Relaxed crystal structures

La2Ni2In (Pbam), relaxed in r2SCAN:
{"group": "Pbam", "cell": {"a": 7.619, "b": 15.439, "c": 3.889}, "sites": [["La", "4g", 0.1099, 0.2162, 0], ["La", "4g", 0.2445, 0.9641, 0], ["Ni", "4h", 0.0551, 0.0744, 0.5], ["Ni", "4h", 0.1912, 0.8185, 0.5], ["In", "4h", 0.0737, 0.6284, 0.5]]}

V6InGa (Pm-3), relaxed in r2SCAN:
{"group": "Pm-3", "cell": {"a": 4.932}, "sites": [["Ga", "1a", 0, 0, 0], ["In", "1b", 0.5, 0.5, 0.5], ["V", "6f", 0.2427, 0, 0.5]]}

V6InGa (P4/mmm), relaxed in r2SCAN:
{"group": "P4/mmm", "cell": {"a": 4.37, "c": 6.227}, "sites": [["Ga", "1a", 0, 0, 0], ["In", "1d", 0.5, 0.5, 0.5], ["V", "1b", 0, 0, 0.5], ["V", "1c", 0.5, 0.5, 0], ["V", "4i", 0, 0.5, 0.2383]]}

V2MoIn (Fm-3m), relaxed in r2SCAN:
{"group": "Fm-3m", "cell": {"a": 6.363}, "sites": [["In", "4a", 0, 0, 0], ["Mo", "4b", 0.5, 0.5, 0.5], ["V", "8c", 0.25, 0.25, 0.25]]}

NbV2In (Fm-3m), relaxed in r2SCAN:
{"group": "Fm-3m", "cell": {"a": 6.472}, "sites": [["In", "4a", 0, 0, 0], ["Nb", "4b", 0.5, 0.5, 0.5], ["V", "8c", 0.25, 0.25, 0.25]]}

TiV2In (Fm-3m), relaxed in r2SCAN:
{"group": "Fm-3m", "cell": {"a": 6.476}, "sites": [["In", "4a", 0, 0, 0], ["Ti", "4b", 0.5, 0.5, 0.5], ["V", "8c", 0.25, 0.25, 0.25]]}

V6ZnIn (P4/mmm), relaxed in r2SCAN:
{"group": "P4/mmm", "cell": {"a": 4.366, "c": 6.226}, "sites": [["Zn", "1a", 0, 0, 0], ["In", "1d", 0.5, 0.5, 0.5], ["V", "1b", 0, 0, 0.5], ["V", "1c", 0.5, 0.5, 0], ["V", "4i", 0, 0.5, 0.235]]}

V6InSn (P4/mmm), relaxed in r2SCAN:
{"group": "P4/mmm", "cell": {"a": 4.46, "c": 6.3}, "sites": [["Sn", "1a", 0, 0, 0], ["In", "1d", 0.5, 0.5, 0.5], ["V", "1b", 0, 0, 0.5], ["V", "1c", 0.5, 0.5, 0], ["V", "4i", 0, 0.5, 0.2492]]}

Nb2V4InSn (P4/mmm), relaxed in r2SCAN:
{"group": "P4/mmm", "cell": {"a": 4.563, "c": 6.448}, "sites": [["Sn", "1a", 0, 0, 0], ["In", "1d", 0.5, 0.5, 0.5], ["Nb", "1b", 0, 0, 0.5], ["Nb", "1c", 0.5, 0.5, 0], ["V", "4i", 0, 0.5, 0.2485]]}

V6InSn (Pm-3), relaxed in r2SCAN:
{"group": "Pm-3", "cell": {"a": 5.036}, "sites": [["Sn", "1a", 0, 0, 0], ["In", "1b", 0.5, 0.5, 0.5], ["V", "6f", 0.2494, 0, 0.5]]}

V6InSn (Pm-3), relaxed in PBEsol:
{"group": "Pm-3", "cell": {"a": 4.903}, "sites": [["Sn", "1a", 0, 0, 0], ["In", "1b", 0.5, 0.5, 0.5], ["V", "6f", 0.248, 0, 0.5]]}

V6InSb (Pm-3), relaxed in r2SCAN:
{"group": "Pm-3", "cell": {"a": 5.021}, "sites": [["Sb", "1a", 0, 0, 0], ["In", "1b", 0.5, 0.5, 0.5], ["V", "6f", 0.2482, 0, 0.5]]}

V6InSn (Amm2), relaxed in r2SCAN:
{"group": "Amm2", "cell": {"a": 4.452, "b": 6.087, "c": 9.257}, "sites": [["V", "2a", 0, 0, 0], ["V", "2b", 0.5, 0, 0.2596], ["V", "4d", 0, 0.2292, 0.2312], ["V", "4e", 0.5, 0.2302, 0.0287], ["In", "2a", 0, 0, 0.4839], ["Sn", "2b", 0.5, 0, 0.775]]}

V6InSn (Amm2), no spin, relaxed in r2SCAN:
{"group": "Amm2", "cell": {"a": 4.396, "b": 6.023, "c": 9.196}, "sites": [["V", "2a", 0, 0, 0], ["V", "2b", 0.5, 0, 0.2575], ["V", "4d", 0, 0.226, 0.2272], ["V", "4e", 0.5, 0.2285, 0.032], ["In", "2a", 0, 0, 0.4801], ["Sn", "2b", 0.5, 0, 0.7789]]}

V6InSn (Pmma), relaxed in r2SCAN:
{"group": "Pmma", "cell": {"a": 4.455, "b": 6.073, "c": 9.271}, "sites": [["V", "2e", 0.25, 0, 0.1291], ["V", "2f", 0.25, 0.5, 0.6303], ["V", "4k", 0.25, 0.2311, 0.8998], ["V", "4k", 0.25, 0.2705, 0.3991], ["In", "2e", 0.25, 0, 0.6456], ["Sn", "2f", 0.25, 0.5, 0.1474]]}

V3In (Cmcm), relaxed in r2SCAN:
{"group": "Cmcm", "cell": {"a": 6.127, "b": 9.229, "c": 4.423}, "sites": [["V", "4c", 0, 0.126, 0.25], ["V", "8g", 0.2267, 0.903, 0.25], ["In", "4c", 0, 0.6481, 0.25]]}

V3Sn (Cmcm), relaxed in r2SCAN:
{"group": "Cmcm", "cell": {"a": 5.897, "b": 9.427, "c": 4.454}, "sites": [["V", "4c", 0, 0.128, 0.25], ["V", "8g", 0.2374, 0.9136, 0.25], ["Sn", "4c", 0, 0.6629, 0.25]]}

Nb2V4InSn (Amm2), relaxed in r2SCAN:
{"group": "Amm2", "cell": {"a": 4.615, "b": 6.197, "c": 9.434}, "sites": [["Nb", "2a", 0, 0, 0.992], ["Nb", "2b", 0.5, 0, 0.2561], ["V", "4d", 0, 0.2381, 0.229], ["V", "4e", 0.5, 0.2381, 0.0191], ["In", "2a", 0, 0, 0.4808], ["Sn", "2b", 0.5, 0, 0.766]]}

Nb2V4InSn (Pmmn), relaxed in r2SCAN:
{"group": "Pmmn", "origin": 2, "cell": {"a": 4.614, "b": 6.2, "c": 9.432}, "sites": [["Nb", "2b", 0.25, 0.75, 0.882], ["Nb", "2a", 0.25, 0.25, 0.3822], ["V", "4e", 0.25, 0.9875, 0.6466], ["V", "4e", 0.25, 0.4887, 0.1432], ["In", "2b", 0.25, 0.75, 0.3938], ["Sn", "2a", 0.25, 0.25, 0.8911]]}

Ta2V4InSn (P4/mmm), relaxed in r2SCAN:
{"group": "P4/mmm", "cell": {"a": 4.553, "c": 6.432}, "sites": [["Sn", "1a", 0, 0, 0], ["In", "1d", 0.5, 0.5, 0.5], ["Ta", "1b", 0, 0, 0.5], ["Ta", "1c", 0.5, 0.5, 0], ["V", "4i", 0, 0.5, 0.2485]]}

Nb2V4InSn (P4/mmm), relaxed in PBEsol:
{"group": "P4/mmm", "cell": {"a": 4.491, "c": 6.343}, "sites": [["Sn", "1a", 0, 0, 0], ["In", "1d", 0.5, 0.5, 0.5], ["Nb", "1b", 0, 0, 0.5], ["Nb", "1c", 0.5, 0.5, 0], ["V", "4i", 0, 0.5, 0.249]]}
